Relaxed surfaces of Ga3STe2 (Cmcm)

Miller indices refer to the conventional cell with roughly a = 11.8 Å, b = 6.8 Å, c = 16.5 Å. A slab's termination, or an adsorbate's site, needn't be the most stable one. Unless it was free, the lattice is the bulk crystal's, which may come from another functional.

A (001) slab (12 Ga, 4 S and 8 Te atoms), relaxed in r2SCAN+rVV10:
24
Lattice="6.7578 0 0 3.3789 5.8569 0 0 0 27.5493" pbc="T T F"
Te 2.185 1.953 7.118
Te 5.564 3.904 7.118
S 5.557 0 7.306
Ga 0.886 0 8.369
Ga 4.521 1.808 8.379
Ga 7.9 4.049 8.379
Ga 0.886 0 10.797
Ga 4.52 1.806 10.81
Ga 7.899 4.05 10.81
S 5.564 0 11.883
Te 2.179 1.945 12.062
Te 5.558 3.912 12.062
Te 4.579 1.945 15.487
Te 7.958 3.912 15.487
S 1.194 0 15.667
Ga 2.238 1.806 16.739
Ga 5.617 4.05 16.739
Ga 5.872 0 16.752
Ga 5.872 0 19.18
Ga 2.237 1.808 19.17
Ga 5.616 4.049 19.17
S 1.201 0 20.243
Te 4.573 1.953 20.431
Te 7.952 3.904 20.431
